Relaxed structures: NbPd2

In NbPd2, a fraction x of the Nb atoms was replaced by Ti. Every composition used one cell of 12 atoms with 4 of these sites, and the atoms and the lattice relaxed.

NbPd2 (Fmmm), relaxed in PBEsol (our DFT code):
{"group": "Fmmm", "cell": {"a": 4.724, "b": 4.725, "c": 8.373}, "sites": [["Nb", "4a", 0, 0, 0], ["Pd", "8i", 0, 0, 0.3362]]}

NbPd2 (Fmmm), relaxed in SOGGA (VASP):
{"group": "Fmmm", "cell": {"a": 4.703, "b": 4.704, "c": 8.354}, "sites": [["Nb", "4a", 0, 0, 0], ["Pd", "8i", 0, 0, 0.336]]}

TiNb3Pd8 (Immm), relaxed in PBEsol (our DFT code):
{"group": "Immm", "cell": {"a": 4.701, "b": 8.379, "c": 9.401}, "sites": [["Nb", "2c", 0, 0, 0.5], ["Nb", "4j", 0, 0.5, 0.2526], ["Pd", "4g", 0, 0.3374, 0], ["Pd", "4h", 0, 0.3379, 0.5], ["Pd", "8l", 0, 0.1624, 0.2497], ["Ti", "2a", 0, 0, 0]]}

TiNbPd4 (Cmmm), relaxed in r2SCAN (our DFT code):
{"group": "Cmmm", "cell": {"a": 4.692, "b": 8.477, "c": 4.701}, "sites": [["Nb", "2c", 0, 0.5, 0.5], ["Pd", "4i", 0, 0.3393, 0], ["Pd", "4j", 0, 0.1608, 0.5], ["Ti", "2a", 0, 0, 0]]}

TiNbPd4 (Cmmm), relaxed in PBEsol (our DFT code):
{"group": "Cmmm", "cell": {"a": 4.663, "b": 8.41, "c": 4.671}, "sites": [["Nb", "2c", 0, 0.5, 0.5], ["Pd", "4i", 0, 0.339, 0], ["Pd", "4j", 0, 0.1611, 0.5], ["Ti", "2a", 0, 0, 0]]}

TiNbPd4 (Cmmm), relaxed in SOGGA (VASP):
{"group": "Cmmm", "cell": {"a": 4.644, "b": 8.391, "c": 4.651}, "sites": [["Nb", "2c", 0, 0.5, 0.5], ["Pd", "4i", 0, 0.3388, 0], ["Pd", "4j", 0, 0.1614, 0.5], ["Ti", "2a", 0, 0, 0]]}

TiNbPd4 (Cmmm), relaxed in HSE06 (our DFT code):
{"group": "Cmmm", "cell": {"a": 4.675, "b": 8.471, "c": 4.686}, "sites": [["Nb", "2c", 0, 0.5, 0.5], ["Pd", "4i", 0, 0.3401, 0], ["Pd", "4j", 0, 0.1603, 0.5], ["Ti", "2a", 0, 0, 0]]}

Ti3NbPd8 (Immm), relaxed in PBEsol (our DFT code):
{"group": "Immm", "cell": {"a": 4.624, "b": 8.478, "c": 9.238}, "sites": [["Nb", "2a", 0, 0, 0], ["Pd", "4g", 0, 0.3403, 0], ["Pd", "4h", 0, 0.3403, 0.5], ["Pd", "8l", 0, 0.1596, 0.2515], ["Ti", "2c", 0, 0, 0.5], ["Ti", "4j", 0, 0.5, 0.2471]]}

TiPd2 (Fmmm), relaxed in r2SCAN (our DFT code):
{"group": "Fmmm", "cell": {"a": 4.587, "b": 4.591, "c": 8.676}, "sites": [["Pd", "8i", 0, 0, 0.3429], ["Ti", "4a", 0, 0, 0]]}

TiPd2 (Fmmm), relaxed in PBEsol (our DFT code):
{"group": "Fmmm", "cell": {"a": 4.56, "b": 4.567, "c": 8.591}, "sites": [["Pd", "8i", 0, 0, 0.3424], ["Ti", "4a", 0, 0, 0]]}

TiPd2 (Fmmm), relaxed in SOGGA (VASP):
{"group": "Fmmm", "cell": {"a": 4.543, "b": 4.55, "c": 8.564}, "sites": [["Pd", "8i", 0, 0, 0.3421], ["Ti", "4a", 0, 0, 0]]}

TiPd2 (Fmmm), relaxed in HSE06 (our DFT code):
{"group": "Fmmm", "cell": {"a": 4.565, "b": 4.567, "c": 8.73}, "sites": [["Pd", "8i", 0, 0, 0.344], ["Ti", "4a", 0, 0, 0]]}
